Relaxed surfaces of Ni3Pt7B (Cmcm)

Miller indices refer to the conventional cell with roughly a = 2.7 Å, b = 9.0 Å, c = 23.9 Å. A slab's termination, or an adsorbate's site, needn't be the most stable one. Unless it was free, the lattice is the bulk crystal's, which may come from another functional.

A (001) slab (4 B, 12 Ni and 28 Pt atoms, net moment 17.4 μB), relaxed in r2SCAN:
44
Lattice="2.7487 0 0 0 8.936 0 0 0 38.6441" pbc="T T F"
Pt 0 5.35 7.502
B 1.374 6.866 7.682
Pt 1.374 3.268 8.643
Pt 0 8.112 8.573
Ni 0 1.48 9.807
Ni 1.374 5.981 9.833
Pt 0 4.036 10.873
Pt 1.374 8.519 10.936
Pt 1.374 1.967 12.095
Pt 0 6.42 12.074
Ni 0 0.019 13.219
Ni 1.374 4.479 13.191
Pt 1.374 7.007 14.339
Pt 0 2.564 14.368
Pt 1.374 0.475 15.487
Pt 0 4.933 15.521
Ni 0 7.501 16.599
Ni 1.374 3.009 16.67
Pt 0 0.947 17.833
Pt 1.374 5.626 17.821
Pt 0 3.465 19.153
B 1.374 1.819 19.277
B 0 6.287 19.367
Pt 1.374 7.933 19.491
Pt 0 1.158 20.823
Pt 1.374 5.415 20.811
Ni 1.374 3.033 22.045
Ni 0 7.476 21.974
Pt 1.374 0.465 23.123
Pt 0 4.943 23.157
Pt 0 2.539 24.305
Pt 1.374 7.032 24.276
Ni 1.374 4.487 25.426
Ni 0 0.011 25.453
Pt 0 6.435 26.549
Pt 1.374 1.952 26.57
Pt 0 4.051 27.709
Pt 1.374 8.504 27.771
Ni 0 1.513 28.811
Ni 1.374 5.948 28.837
Pt 0 7.736 30.001
Pt 1.374 3.644 30.071
B 0 2.398 30.962
Pt 1.374 0.882 31.142

A (001) slab with H2O added as an adsorbate (8 B, 2 H, 24 Ni, 1 O and 56 Pt atoms, net moment 36.7 μB), relaxed in r2SCAN with the first 76 atoms held:
91
Lattice="5.4975 0 0 0 8.936 0 0 0 38.6441" pbc="T T F"
Pt 0 5.35 6.252
Pt 2.749 5.35 6.252
B 1.374 6.866 6.432
B 4.123 6.866 6.432
Pt 0 8.112 7.323
Pt 2.749 8.112 7.323
Pt 1.374 3.268 7.393
Pt 4.123 3.268 7.393
Ni 0 1.48 8.557
Ni 2.749 1.48 8.557
Ni 1.374 5.981 8.583
Ni 4.123 5.981 8.583
Pt 0 4.036 9.623
Pt 2.749 4.036 9.623
Pt 1.374 8.519 9.686
Pt 4.123 8.519 9.686
Pt 1.374 1.967 10.845
Pt 4.123 1.967 10.845
Pt 0 6.42 10.824
Pt 2.749 6.42 10.824
Ni 1.374 4.479 11.941
Ni 4.123 4.479 11.941
Ni 0 0.019 11.969
Ni 2.749 0.019 11.969
Pt 0 2.564 13.118
Pt 2.749 2.564 13.118
Pt 1.374 7.007 13.089
Pt 4.123 7.007 13.089
Pt 1.374 0.475 14.237
Pt 4.123 0.475 14.237
Pt 0 4.933 14.271
Pt 2.749 4.933 14.271
Ni 0 7.501 15.349
Ni 2.749 7.501 15.349
Ni 1.374 3.009 15.42
Ni 4.123 3.009 15.42
Pt 0 0.947 16.583
Pt 2.749 0.947 16.583
Pt 1.374 5.626 16.571
Pt 4.123 5.626 16.571
Pt 0 3.465 17.903
Pt 2.749 3.465 17.903
B 1.374 1.819 18.027
B 4.123 1.819 18.027
B 0 6.287 18.117
B 2.749 6.287 18.117
Pt 1.374 7.933 18.241
Pt 4.123 7.933 18.241
Pt 0 1.158 19.573
Pt 2.749 1.158 19.573
Pt 1.374 5.415 19.561
Pt 4.123 5.415 19.561
Ni 0 7.476 20.724
Ni 2.749 7.476 20.724
Ni 1.374 3.033 20.795
Ni 4.123 3.033 20.795
Pt 1.374 0.465 21.873
Pt 4.123 0.465 21.873
Pt 0 4.943 21.907
Pt 2.749 4.943 21.907
Pt 1.374 7.032 23.026
Pt 4.123 7.032 23.026
Pt 0 2.539 23.055
Pt 2.749 2.539 23.055
Ni 0 0.011 24.203
Ni 2.749 0.011 24.203
Ni 1.374 4.487 24.176
Ni 4.123 4.487 24.176
Pt 1.374 1.952 25.32
Pt 4.123 1.952 25.32
Pt 0 6.435 25.299
Pt 2.749 6.435 25.299
Pt 0 4.051 26.459
Pt 2.749 4.051 26.459
Pt 1.374 8.504 26.521
Pt 4.123 8.504 26.521
Ni 2.751 1.537 27.531
Ni 5.496 1.531 27.529
Ni 1.379 5.949 27.599
Ni 4.118 5.95 27.599
Pt 1.353 3.651 28.81
Pt 4.148 3.657 28.824
Pt 0.001 7.747 28.772
Pt 2.749 7.761 28.769
B 2.75 2.449 29.693
Pt 1.347 0.96 29.794
Pt 4.15 0.959 29.79
B 5.484 2.606 30.118
H 0.4 4.118 31.51
O 0.087 3.203 31.638
H 0.817 2.7 32.042

A (001) slab with NH3 added as an adsorbate (8 B, 3 H, 1 N, 24 Ni and 56 Pt atoms, net moment 36.8 μB), relaxed in r2SCAN with the first 76 atoms held:
92
Lattice="5.4975 0 0 0 8.936 0 0 0 38.6441" pbc="T T F"
Pt 0 5.35 6.252
Pt 2.749 5.35 6.252
B 1.374 6.866 6.432
B 4.123 6.866 6.432
Pt 0 8.112 7.323
Pt 2.749 8.112 7.323
Pt 1.374 3.268 7.393
Pt 4.123 3.268 7.393
Ni 0 1.48 8.557
Ni 2.749 1.48 8.557
Ni 1.374 5.981 8.583
Ni 4.123 5.981 8.583
Pt 0 4.036 9.623
Pt 2.749 4.036 9.623
Pt 1.374 8.519 9.686
Pt 4.123 8.519 9.686
Pt 1.374 1.967 10.845
Pt 4.123 1.967 10.845
Pt 0 6.42 10.824
Pt 2.749 6.42 10.824
Ni 1.374 4.479 11.941
Ni 4.123 4.479 11.941
Ni 0 0.019 11.969
Ni 2.749 0.019 11.969
Pt 0 2.564 13.118
Pt 2.749 2.564 13.118
Pt 1.374 7.007 13.089
Pt 4.123 7.007 13.089
Pt 1.374 0.475 14.237
Pt 4.123 0.475 14.237
Pt 0 4.933 14.271
Pt 2.749 4.933 14.271
Ni 0 7.501 15.349
Ni 2.749 7.501 15.349
Ni 1.374 3.009 15.42
Ni 4.123 3.009 15.42
Pt 0 0.947 16.583
Pt 2.749 0.947 16.583
Pt 1.374 5.626 16.571
Pt 4.123 5.626 16.571
Pt 0 3.465 17.903
Pt 2.749 3.465 17.903
B 1.374 1.819 18.027
B 4.123 1.819 18.027
B 0 6.287 18.117
B 2.749 6.287 18.117
Pt 1.374 7.933 18.241
Pt 4.123 7.933 18.241
Pt 0 1.158 19.573
Pt 2.749 1.158 19.573
Pt 1.374 5.415 19.561
Pt 4.123 5.415 19.561
Ni 0 7.476 20.724
Ni 2.749 7.476 20.724
Ni 1.374 3.033 20.795
Ni 4.123 3.033 20.795
Pt 1.374 0.465 21.873
Pt 4.123 0.465 21.873
Pt 0 4.943 21.907
Pt 2.749 4.943 21.907
Pt 1.374 7.032 23.026
Pt 4.123 7.032 23.026
Pt 0 2.539 23.055
Pt 2.749 2.539 23.055
Ni 0 0.011 24.203
Ni 2.749 0.011 24.203
Ni 1.374 4.487 24.176
Ni 4.123 4.487 24.176
Pt 1.374 1.952 25.32
Pt 4.123 1.952 25.32
Pt 0 6.435 25.299
Pt 2.749 6.435 25.299
Pt 0 4.051 26.459
Pt 2.749 4.051 26.459
Pt 1.374 8.504 26.521
Pt 4.123 8.504 26.521
Ni 0 1.533 27.533
Ni 2.748 1.534 27.534
Ni 1.381 5.949 27.601
Ni 4.117 5.949 27.601
Pt 1.348 3.649 28.814
Pt 4.147 3.648 28.812
Pt 0 7.749 28.773
Pt 2.748 7.763 28.772
B 2.746 2.445 29.687
Pt 1.343 0.961 29.797
Pt 4.152 0.96 29.795
B 5.495 2.633 30.159
H 0.001 4.246 31.616
N 5.489 3.228 31.657
H 4.653 2.913 32.143
H 0.814 2.898 32.157

A (001) slab with NH3 added as an adsorbate (8 B, 3 H, 1 N, 24 Ni and 56 Pt atoms, net moment 36.3 μB), relaxed in r2SCAN with the first 76 atoms held:
92
Lattice="5.4975 0 0 0 8.936 0 0 0 38.6441" pbc="T T F"
Pt 0 5.35 6.252
Pt 2.749 5.35 6.252
B 1.374 6.866 6.432
B 4.123 6.866 6.432
Pt 0 8.112 7.323
Pt 2.749 8.112 7.323
Pt 1.374 3.268 7.393
Pt 4.123 3.268 7.393
Ni 0 1.48 8.557
Ni 2.749 1.48 8.557
Ni 1.374 5.981 8.583
Ni 4.123 5.981 8.583
Pt 0 4.036 9.623
Pt 2.749 4.036 9.623
Pt 1.374 8.519 9.686
Pt 4.123 8.519 9.686
Pt 1.374 1.967 10.845
Pt 4.123 1.967 10.845
Pt 0 6.42 10.824
Pt 2.749 6.42 10.824
Ni 1.374 4.479 11.941
Ni 4.123 4.479 11.941
Ni 0 0.019 11.969
Ni 2.749 0.019 11.969
Pt 0 2.564 13.118
Pt 2.749 2.564 13.118
Pt 1.374 7.007 13.089
Pt 4.123 7.007 13.089
Pt 1.374 0.475 14.237
Pt 4.123 0.475 14.237
Pt 0 4.933 14.271
Pt 2.749 4.933 14.271
Ni 0 7.501 15.349
Ni 2.749 7.501 15.349
Ni 1.374 3.009 15.42
Ni 4.123 3.009 15.42
Pt 0 0.947 16.583
Pt 2.749 0.947 16.583
Pt 1.374 5.626 16.571
Pt 4.123 5.626 16.571
Pt 0 3.465 17.903
Pt 2.749 3.465 17.903
B 1.374 1.819 18.027
B 4.123 1.819 18.027
B 0 6.287 18.117
B 2.749 6.287 18.117
Pt 1.374 7.933 18.241
Pt 4.123 7.933 18.241
Pt 0 1.158 19.573
Pt 2.749 1.158 19.573
Pt 1.374 5.415 19.561
Pt 4.123 5.415 19.561
Ni 0 7.476 20.724
Ni 2.749 7.476 20.724
Ni 1.374 3.033 20.795
Ni 4.123 3.033 20.795
Pt 1.374 0.465 21.873
Pt 4.123 0.465 21.873
Pt 0 4.943 21.907
Pt 2.749 4.943 21.907
Pt 1.374 7.032 23.026
Pt 4.123 7.032 23.026
Pt 0 2.539 23.055
Pt 2.749 2.539 23.055
Ni 0 0.011 24.203
Ni 2.749 0.011 24.203
Ni 1.374 4.487 24.176
Ni 4.123 4.487 24.176
Pt 1.374 1.952 25.32
Pt 4.123 1.952 25.32
Pt 0 6.435 25.299
Pt 2.749 6.435 25.299
Pt 0 4.051 26.459
Pt 2.749 4.051 26.459
Pt 1.374 8.504 26.521
Pt 4.123 8.504 26.521
Ni 0 1.598 27.491
Ni 2.749 1.598 27.487
Ni 1.393 6.016 27.527
Ni 4.105 6.016 27.527
Pt 0 7.724 28.819
Pt 2.749 7.796 28.76
Pt 1.377 3.836 28.862
Pt 4.121 3.836 28.862
Pt 1.379 1.029 29.722
Pt 4.118 1.029 29.722
B 0 2.562 29.675
B 2.749 2.563 29.693
H 0 5.705 30.471
N 0 6.708 30.67
H 0.831 6.947 31.199
H 4.667 6.947 31.199

A (001) slab (8 B, 24 Ni and 56 Pt atoms, net moment 36.7 μB), relaxed in r2SCAN with the first 76 atoms held:
88
Lattice="5.4975 0 0 0 8.936 0 0 0 38.6441" pbc="T T F"
Pt 0 5.35 6.252
Pt 2.749 5.35 6.252
B 1.374 6.866 6.432
B 4.123 6.866 6.432
Pt 0 8.112 7.323
Pt 2.749 8.112 7.323
Pt 1.374 3.268 7.393
Pt 4.123 3.268 7.393
Ni 0 1.48 8.557
Ni 2.749 1.48 8.557
Ni 1.374 5.981 8.583
Ni 4.123 5.981 8.583
Pt 0 4.036 9.623
Pt 2.749 4.036 9.623
Pt 1.374 8.519 9.686
Pt 4.123 8.519 9.686
Pt 1.374 1.967 10.845
Pt 4.123 1.967 10.845
Pt 0 6.42 10.824
Pt 2.749 6.42 10.824
Ni 1.374 4.479 11.941
Ni 4.123 4.479 11.941
Ni 0 0.019 11.969
Ni 2.749 0.019 11.969
Pt 0 2.564 13.118
Pt 2.749 2.564 13.118
Pt 1.374 7.007 13.089
Pt 4.123 7.007 13.089
Pt 1.374 0.475 14.237
Pt 4.123 0.475 14.237
Pt 0 4.933 14.271
Pt 2.749 4.933 14.271
Ni 0 7.501 15.349
Ni 2.749 7.501 15.349
Ni 1.374 3.009 15.42
Ni 4.123 3.009 15.42
Pt 0 0.947 16.583
Pt 2.749 0.947 16.583
Pt 1.374 5.626 16.571
Pt 4.123 5.626 16.571
Pt 0 3.465 17.903
Pt 2.749 3.465 17.903
B 1.374 1.819 18.027
B 4.123 1.819 18.027
B 0 6.287 18.117
B 2.749 6.287 18.117
Pt 1.374 7.933 18.241
Pt 4.123 7.933 18.241
Pt 0 1.158 19.573
Pt 2.749 1.158 19.573
Pt 1.374 5.415 19.561
Pt 4.123 5.415 19.561
Ni 0 7.476 20.724
Ni 2.749 7.476 20.724
Ni 1.374 3.033 20.795
Ni 4.123 3.033 20.795
Pt 1.374 0.465 21.873
Pt 4.123 0.465 21.873
Pt 0 4.943 21.907
Pt 2.749 4.943 21.907
Pt 1.374 7.032 23.026
Pt 4.123 7.032 23.026
Pt 0 2.539 23.055
Pt 2.749 2.539 23.055
Ni 0 0.011 24.203
Ni 2.749 0.011 24.203
Ni 1.374 4.487 24.176
Ni 4.123 4.487 24.176
Pt 1.374 1.952 25.32
Pt 4.123 1.952 25.32
Pt 0 6.435 25.299
Pt 2.749 6.435 25.299
Pt 0 4.051 26.459
Pt 2.749 4.051 26.459
Pt 1.374 8.504 26.521
Pt 4.123 8.504 26.521
Ni 0.002 1.517 27.556
Ni 2.746 1.518 27.555
Ni 1.374 5.947 27.584
Ni 4.123 5.946 27.584
Pt 0 7.732 28.75
Pt 2.749 7.732 28.75
Pt 1.374 3.646 28.822
Pt 4.123 3.645 28.821
B 0 2.401 29.712
B 2.748 2.4 29.71
Pt 1.374 0.884 29.882
Pt 4.123 0.884 29.88
